Relaxed crystal structures

Cd15Ga16SnO16N16 (P1), relaxed in HSE06:
{"group": "P1", "cell": {"a": 11.676, "b": 9.086, "c": 10.697, "alpha": 90.2, "beta": 90.21, "gamma": 49.39}, "sites": [["Sn", "1a", 0.4835, 0.1339, 0.5021], ["Cd", "1a", 0.4669, 0.1437, 0.0022], ["Cd", "1a", 0.9632, 0.145, 0.001], ["Cd", "1a", 0.9498, 0.146, 0.4925], ["Cd", "1a", 0.035, 0.8556, 0.2509], ["Cd", "1a", 0.0385, 0.8564, 0.7486], ["Cd", "1a", 0.535, 0.8548, 0.2499], ["Cd", "1a", 0.5306, 0.8542, 0.752], ["Cd", "1a", 0.3568, 0.8543, 0.0012], ["Cd", "1a", 0.3485, 0.8538, 0.4985], ["Cd", "1a", 0.8592, 0.8553, -0.0037], ["Cd", "1a", 0.8658, 0.8519, 0.503], ["Cd", "1a", 0.1393, 0.1462, 0.2515], ["Cd", "1a", 0.1373, 0.1472, 0.7483], ["Cd", "1a", 0.6483, 0.1437, 0.2545], ["Cd", "1a", 0.6417, 0.1465, 0.7461], ["Ga", "1a", 0.2431, 0.6035, 0.0046], ["Ga", "1a", 0.2502, 0.5942, 0.5047], ["Ga", "1a", 0.7425, 0.6065, 0.0034], ["Ga", "1a", 0.741, 0.6188, 0.5054], ["Ga", "1a", 0.2614, 0.3888, 0.2548], ["Ga", "1a", 0.2528, 0.3967, 0.7545], ["Ga", "1a", 0.7558, 0.4002, 0.2535], ["Ga", "1a", 0.7574, 0.3964, 0.7527], ["Ga", "1a", 0.0993, 0.3925, 0.005], ["Ga", "1a", 0.0972, 0.3901, 0.5049], ["Ga", "1a", 0.5991, 0.3946, 0.0026], ["Ga", "1a", 0.6077, 0.398, 0.5016], ["Ga", "1a", 0.4036, 0.6015, 0.2531], ["Ga", "1a", 0.4018, 0.6039, 0.7541], ["Ga", "1a", 0.9023, 0.6077, 0.2529], ["Ga", "1a", 0.8999, 0.6079, 0.7556], ["O", "1a", 0.4552, 0.1475, 0.2131], ["O", "1a", 0.4418, 0.1499, 0.7003], ["O", "1a", 0.9486, 0.152, 0.2133], ["O", "1a", 0.9475, 0.152, 0.7081], ["O", "1a", 0.0644, 0.835, 0.4612], ["O", "1a", 0.0518, 0.8488, 0.9616], ["O", "1a", 0.5322, 0.8691, 0.4676], ["O", "1a", 0.548, 0.8511, 0.9623], ["O", "1a", 0.3496, 0.8473, 0.2145], ["O", "1a", 0.3461, 0.8483, 0.7116], ["O", "1a", 0.8531, 0.8456, 0.2064], ["O", "1a", 0.8518, 0.8488, 0.7165], ["O", "1a", 0.142, 0.1526, 0.4634], ["O", "1a", 0.149, 0.1514, 0.9619], ["O", "1a", 0.7275, 0.1429, 0.4424], ["O", "1a", 0.6491, 0.1531, 0.9569], ["N", "1a", 0.2556, 0.5905, 0.1855], ["N", "1a", 0.2569, 0.5889, 0.6848], ["N", "1a", 0.7549, 0.5974, 0.183], ["N", "1a", 0.7519, 0.6003, 0.685], ["N", "1a", 0.2581, 0.3817, 0.4393], ["N", "1a", 0.2465, 0.4028, 0.9343], ["N", "1a", 0.7401, 0.4324, 0.4316], ["N", "1a", 0.7452, 0.4071, 0.9329], ["N", "1a", 0.1024, 0.4019, 0.1858], ["N", "1a", 0.0967, 0.4063, 0.6845], ["N", "1a", 0.6008, 0.4061, 0.1817], ["N", "1a", 0.5998, 0.4066, 0.6827], ["N", "1a", 0.4065, 0.5831, 0.4333], ["N", "1a", 0.3996, 0.5947, 0.9343], ["N", "1a", 0.9014, 0.6008, 0.4341], ["N", "1a", 0.901, 0.5939, 0.935]]}

PbCd15Ga16O16N16 (P1), relaxed in HSE06:
{"group": "P1", "cell": {"a": 11.644, "b": 9.074, "c": 10.741, "alpha": 89.88, "beta": 90.14, "gamma": 49.75}, "sites": [["Pb", "1a", 0.4798, 0.1298, 0.5088], ["Cd", "1a", 0.4617, 0.1465, -0.0036], ["Cd", "1a", 0.9629, 0.1459, -0.0005], ["Cd", "1a", 0.9657, 0.1422, 0.5003], ["Cd", "1a", 0.0373, 0.8553, 0.2501], ["Cd", "1a", 0.0381, 0.8552, 0.7494], ["Cd", "1a", 0.5355, 0.8537, 0.2417], ["Cd", "1a", 0.5371, 0.8507, 0.7563], ["Cd", "1a", 0.3548, 0.8555, -0.0004], ["Cd", "1a", 0.3556, 0.8523, 0.4995], ["Cd", "1a", 0.8606, 0.8525, -0.001], ["Cd", "1a", 0.8632, 0.8531, 0.4991], ["Cd", "1a", 0.1414, 0.1454, 0.2506], ["Cd", "1a", 0.1428, 0.1456, 0.7498], ["Cd", "1a", 0.6449, 0.1445, 0.2419], ["Cd", "1a", 0.6445, 0.1452, 0.7559], ["Ga", "1a", 0.2416, 0.6076, 0.0049], ["Ga", "1a", 0.2441, 0.6036, 0.5037], ["Ga", "1a", 0.7432, 0.6043, 0.0039], ["Ga", "1a", 0.7433, 0.6038, 0.5019], ["Ga", "1a", 0.2578, 0.3944, 0.2525], ["Ga", "1a", 0.2538, 0.399, 0.7592], ["Ga", "1a", 0.7592, 0.394, 0.2537], ["Ga", "1a", 0.7583, 0.3947, 0.7528], ["Ga", "1a", 0.0958, 0.3963, 0.0052], ["Ga", "1a", 0.0973, 0.3959, 0.504], ["Ga", "1a", 0.5979, 0.3972, 0.0038], ["Ga", "1a", 0.603, 0.3943, 0.502], ["Ga", "1a", 0.4025, 0.6048, 0.2539], ["Ga", "1a", 0.403, 0.6035, 0.7531], ["Ga", "1a", 0.9023, 0.6056, 0.254], ["Ga", "1a", 0.9009, 0.6069, 0.7529], ["O", "1a", 0.4503, 0.1512, 0.2118], ["O", "1a", 0.4488, 0.1504, 0.7367], ["O", "1a", 0.95, 0.15, 0.2109], ["O", "1a", 0.9505, 0.1511, 0.7124], ["O", "1a", 0.0547, 0.8475, 0.462], ["O", "1a", 0.0503, 0.8515, 0.961], ["O", "1a", 0.5491, 0.833, 0.4506], ["O", "1a", 0.5487, 0.8486, 0.9668], ["O", "1a", 0.3472, 0.8493, 0.2107], ["O", "1a", 0.3502, 0.8474, 0.7117], ["O", "1a", 0.8528, 0.8461, 0.2098], ["O", "1a", 0.8507, 0.8495, 0.7116], ["O", "1a", 0.1505, 0.1523, 0.4629], ["O", "1a", 0.1487, 0.1535, 0.9615], ["O", "1a", 0.6665, 0.1507, 0.4504], ["O", "1a", 0.6506, 0.1521, 0.9661], ["N", "1a", 0.2549, 0.5947, 0.1842], ["N", "1a", 0.2559, 0.5918, 0.6836], ["N", "1a", 0.7573, 0.592, 0.183], ["N", "1a", 0.753, 0.5968, 0.6825], ["N", "1a", 0.2447, 0.4061, 0.4329], ["N", "1a", 0.24, 0.4123, 0.9376], ["N", "1a", 0.7507, 0.4025, 0.4332], ["N", "1a", 0.7448, 0.4069, 0.9324], ["N", "1a", 0.0996, 0.4042, 0.1847], ["N", "1a", 0.0993, 0.4064, 0.684], ["N", "1a", 0.5995, 0.4089, 0.1829], ["N", "1a", 0.6009, 0.403, 0.6827], ["N", "1a", 0.4028, 0.5901, 0.4336], ["N", "1a", 0.4, 0.5947, 0.9329], ["N", "1a", 0.8998, 0.5974, 0.4341], ["N", "1a", 0.8988, 0.5963, 0.9327]]}

Cd16Ga16O15N16Te (P1), relaxed in HSE06:
{"group": "P1", "cell": {"a": 11.683, "b": 9.126, "c": 10.757, "alpha": 90.07, "beta": 90.11, "gamma": 50.11}, "sites": [["Te", "1a", 0.4731, 0.1068, 0.7027], ["Cd", "1a", 0.4718, 0.1372, 0.4506], ["Cd", "1a", 0.4618, 0.1457, -0.0064], ["Cd", "1a", 0.9611, 0.1484, 0.0019], ["Cd", "1a", 0.9666, 0.1432, 0.4977], ["Cd", "1a", 0.0381, 0.8561, 0.2521], ["Cd", "1a", 0.0457, 0.8604, 0.7505], ["Cd", "1a", 0.5362, 0.8496, 0.2327], ["Cd", "1a", 0.5446, 0.7829, 0.778], ["Cd", "1a", 0.3443, 0.8585, 0.0037], ["Cd", "1a", 0.3635, 0.8536, 0.5], ["Cd", "1a", 0.8648, 0.8484, 0.0004], ["Cd", "1a", 0.8571, 0.858, 0.5005], ["Cd", "1a", 0.1407, 0.1481, 0.2533], ["Cd", "1a", 0.1495, 0.1441, 0.7466], ["Cd", "1a", 0.65, 0.1441, 0.2347], ["Cd", "1a", 0.6803, 0.1359, 0.7637], ["Ga", "1a", 0.2411, 0.6088, 0.0064], ["Ga", "1a", 0.2431, 0.6041, 0.5021], ["Ga", "1a", 0.7462, 0.6002, 0.0086], ["Ga", "1a", 0.7411, 0.6071, 0.5004], ["Ga", "1a", 0.2527, 0.4013, 0.2494], ["Ga", "1a", 0.227, 0.4303, 0.76], ["Ga", "1a", 0.7592, 0.3941, 0.2564], ["Ga", "1a", 0.7674, 0.3859, 0.7503], ["Ga", "1a", 0.0929, 0.3977, 0.005], ["Ga", "1a", 0.0979, 0.3975, 0.5035], ["Ga", "1a", 0.5972, 0.4003, 0.0057], ["Ga", "1a", 0.6015, 0.3899, 0.5013], ["Ga", "1a", 0.4019, 0.606, 0.2568], ["Ga", "1a", 0.4033, 0.5926, 0.7523], ["Ga", "1a", 0.9029, 0.6058, 0.2561], ["Ga", "1a", 0.8946, 0.6125, 0.7527], ["O", "1a", 0.4487, 0.1545, 0.2127], ["O", "1a", 0.9488, 0.151, 0.2126], ["O", "1a", 0.9546, 0.1491, 0.7109], ["O", "1a", 0.053, 0.8488, 0.4621], ["O", "1a", 0.0523, 0.8528, 0.9632], ["O", "1a", 0.5546, 0.8369, 0.4421], ["O", "1a", 0.5466, 0.8418, 0.9836], ["O", "1a", 0.3434, 0.8514, 0.213], ["O", "1a", 0.3419, 0.8386, 0.7111], ["O", "1a", 0.8545, 0.8445, 0.2104], ["O", "1a", 0.8675, 0.8395, 0.7134], ["O", "1a", 0.1524, 0.1523, 0.4645], ["O", "1a", 0.1467, 0.1554, 0.9602], ["O", "1a", 0.6585, 0.1506, 0.4466], ["O", "1a", 0.6552, 0.1512, 0.9749], ["N", "1a", 0.2543, 0.5975, 0.1847], ["N", "1a", 0.2504, 0.5975, 0.6823], ["N", "1a", 0.7615, 0.5867, 0.1858], ["N", "1a", 0.7575, 0.5874, 0.6808], ["N", "1a", 0.2412, 0.4117, 0.4286], ["N", "1a", 0.2361, 0.417, 0.9389], ["N", "1a", 0.7493, 0.4017, 0.4351], ["N", "1a", 0.7452, 0.4069, 0.9314], ["N", "1a", 0.0975, 0.4052, 0.1839], ["N", "1a", 0.0884, 0.4143, 0.6837], ["N", "1a", 0.5976, 0.4144, 0.1842], ["N", "1a", 0.6037, 0.4046, 0.6828], ["N", "1a", 0.4027, 0.5931, 0.4362], ["N", "1a", 0.4013, 0.5915, 0.933], ["N", "1a", 0.9005, 0.5974, 0.4351], ["N", "1a", 0.8968, 0.5979, 0.9332]]}

Cd15Ga16GeO16N16 (P1), relaxed in HSE06:
{"group": "P1", "cell": {"a": 11.58, "b": 8.989, "c": 10.78, "alpha": 89.74, "beta": 90.29, "gamma": 49.84}, "sites": [["Ge", "1a", 0.4749, 0.136, 0.5122], ["Cd", "1a", 0.458, 0.1503, 0.9898], ["Cd", "1a", 0.9602, 0.1496, 0.0031], ["Cd", "1a", 0.9648, 0.1413, 0.5006], ["Cd", "1a", 0.0364, 0.8534, 0.2518], ["Cd", "1a", 0.038, 0.8536, 0.7513], ["Cd", "1a", 0.5373, 0.8566, 0.2381], ["Cd", "1a", 0.5379, 0.8548, 0.7555], ["Cd", "1a", 0.3541, 0.8568, 0.0006], ["Cd", "1a", 0.3653, 0.8574, 0.4995], ["Cd", "1a", 0.8598, 0.8536, -0.0005], ["Cd", "1a", 0.851, 0.8601, 0.5005], ["Cd", "1a", 0.1408, 0.1451, 0.2516], ["Cd", "1a", 0.1439, 0.1428, 0.7526], ["Cd", "1a", 0.6398, 0.1455, 0.2382], ["Cd", "1a", 0.6386, 0.1443, 0.7549], ["Ga", "1a", 0.239, 0.6119, 0.0072], ["Ga", "1a", 0.2466, 0.5994, 0.5052], ["Ga", "1a", 0.7414, 0.605, 0.0041], ["Ga", "1a", 0.7437, 0.6081, 0.5019], ["Ga", "1a", 0.2637, 0.3875, 0.2519], ["Ga", "1a", 0.2539, 0.3982, 0.7631], ["Ga", "1a", 0.7567, 0.3953, 0.2551], ["Ga", "1a", 0.7574, 0.3937, 0.7521], ["Ga", "1a", 0.0928, 0.4001, 0.0075], ["Ga", "1a", 0.1064, 0.3862, 0.5055], ["Ga", "1a", 0.5969, 0.3976, 0.0039], ["Ga", "1a", 0.5938, 0.3972, 0.5037], ["Ga", "1a", 0.4012, 0.6083, 0.2552], ["Ga", "1a", 0.4023, 0.6041, 0.7536], ["Ga", "1a", 0.9033, 0.6044, 0.2553], ["Ga", "1a", 0.9015, 0.6057, 0.7528], ["O", "1a", 0.4494, 0.1513, 0.201], ["O", "1a", 0.4483, 0.1496, 0.7724], ["O", "1a", 0.9482, 0.1503, 0.2154], ["O", "1a", 0.95, 0.151, 0.7101], ["O", "1a", 0.0502, 0.8408, 0.4628], ["O", "1a", 0.048, 0.857, 0.962], ["O", "1a", 0.5507, 0.8722, 0.4487], ["O", "1a", 0.5477, 0.8455, 0.9688], ["O", "1a", 0.3484, 0.8517, 0.2118], ["O", "1a", 0.3521, 0.8469, 0.709], ["O", "1a", 0.8503, 0.8484, 0.2117], ["O", "1a", 0.8499, 0.8503, 0.7094], ["O", "1a", 0.1501, 0.1488, 0.4629], ["O", "1a", 0.1465, 0.1556, 0.9632], ["O", "1a", 0.6261, 0.1577, 0.4525], ["O", "1a", 0.6522, 0.1521, 0.9674], ["N", "1a", 0.2545, 0.596, 0.1865], ["N", "1a", 0.2558, 0.5907, 0.6835], ["N", "1a", 0.7585, 0.5904, 0.1836], ["N", "1a", 0.7517, 0.598, 0.6808], ["N", "1a", 0.2736, 0.3713, 0.4358], ["N", "1a", 0.2293, 0.4261, 0.9396], ["N", "1a", 0.7423, 0.4077, 0.4347], ["N", "1a", 0.7436, 0.4072, 0.9312], ["N", "1a", 0.1001, 0.405, 0.187], ["N", "1a", 0.1007, 0.4046, 0.684], ["N", "1a", 0.5973, 0.4106, 0.1835], ["N", "1a", 0.6, 0.401, 0.6822], ["N", "1a", 0.3976, 0.6021, 0.4345], ["N", "1a", 0.3982, 0.5962, 0.9328], ["N", "1a", 0.9068, 0.5904, 0.4345], ["N", "1a", 0.8961, 0.5981, 0.9321]]}

Cd16Ga15SbO16N16 (P1), relaxed in HSE06:
{"group": "P1", "cell": {"a": 11.67, "b": 9.075, "c": 10.763, "alpha": 89.97, "beta": 89.99, "gamma": 49.99}, "sites": [["Sb", "1a", 0.5999, 0.391, 0.5031], ["Cd", "1a", 0.4599, 0.1396, 0.5027], ["Cd", "1a", 0.4602, 0.145, -0.0018], ["Cd", "1a", 0.965, 0.143, -0.0017], ["Cd", "1a", 0.973, 0.1365, 0.5037], ["Cd", "1a", 0.0352, 0.8559, 0.2493], ["Cd", "1a", 0.036, 0.8564, 0.7505], ["Cd", "1a", 0.5364, 0.8554, 0.2495], ["Cd", "1a", 0.5374, 0.8545, 0.7514], ["Cd", "1a", 0.3582, 0.8559, -0.001], ["Cd", "1a", 0.3534, 0.8663, 0.5034], ["Cd", "1a", 0.8605, 0.8521, -0.0028], ["Cd", "1a", 0.8633, 0.8512, 0.5036], ["Cd", "1a", 0.1419, 0.145, 0.248], ["Cd", "1a", 0.1437, 0.1455, 0.7518], ["Cd", "1a", 0.642, 0.1389, 0.2389], ["Cd", "1a", 0.6423, 0.1373, 0.7566], ["Ga", "1a", 0.2419, 0.6048, 0.0045], ["Ga", "1a", 0.2386, 0.6052, 0.5053], ["Ga", "1a", 0.7428, 0.606, 0.0044], ["Ga", "1a", 0.7443, 0.6112, 0.5057], ["Ga", "1a", 0.2573, 0.394, 0.2537], ["Ga", "1a", 0.2565, 0.3952, 0.7547], ["Ga", "1a", 0.7599, 0.3932, 0.2477], ["Ga", "1a", 0.7627, 0.3942, 0.7577], ["Ga", "1a", 0.0977, 0.3949, 0.0047], ["Ga", "1a", 0.0977, 0.3958, 0.5035], ["Ga", "1a", 0.5979, 0.3949, 0.0042], ["Ga", "1a", 0.4003, 0.608, 0.2479], ["Ga", "1a", 0.3961, 0.6113, 0.7579], ["Ga", "1a", 0.9026, 0.6054, 0.2532], ["Ga", "1a", 0.9037, 0.6036, 0.7548], ["O", "1a", 0.4467, 0.1516, 0.2093], ["O", "1a", 0.4479, 0.152, 0.7143], ["O", "1a", 0.9485, 0.1518, 0.2098], ["O", "1a", 0.9494, 0.1531, 0.7141], ["O", "1a", 0.0539, 0.8461, 0.4602], ["O", "1a", 0.0524, 0.8476, 0.9619], ["O", "1a", 0.5518, 0.8435, 0.4611], ["O", "1a", 0.5518, 0.8474, 0.9624], ["O", "1a", 0.3504, 0.848, 0.2105], ["O", "1a", 0.3512, 0.8469, 0.7137], ["O", "1a", 0.8517, 0.846, 0.2078], ["O", "1a", 0.8516, 0.8467, 0.7149], ["O", "1a", 0.1486, 0.1553, 0.4591], ["O", "1a", 0.1504, 0.1516, 0.9629], ["O", "1a", 0.6484, 0.148, 0.4563], ["O", "1a", 0.649, 0.1518, 0.9656], ["N", "1a", 0.2545, 0.5941, 0.1841], ["N", "1a", 0.2558, 0.5934, 0.6839], ["N", "1a", 0.7548, 0.5952, 0.1839], ["N", "1a", 0.7555, 0.594, 0.6843], ["N", "1a", 0.2462, 0.4046, 0.4338], ["N", "1a", 0.2436, 0.4072, 0.9338], ["N", "1a", 0.7509, 0.4042, 0.4324], ["N", "1a", 0.745, 0.4059, 0.9353], ["N", "1a", 0.0992, 0.406, 0.184], ["N", "1a", 0.0995, 0.4061, 0.6832], ["N", "1a", 0.5993, 0.4053, 0.185], ["N", "1a", 0.5996, 0.4053, 0.6888], ["N", "1a", 0.3969, 0.6009, 0.4328], ["N", "1a", 0.4006, 0.5939, 0.9355], ["N", "1a", 0.9015, 0.5949, 0.4332], ["N", "1a", 0.9013, 0.5921, 0.9338]]}
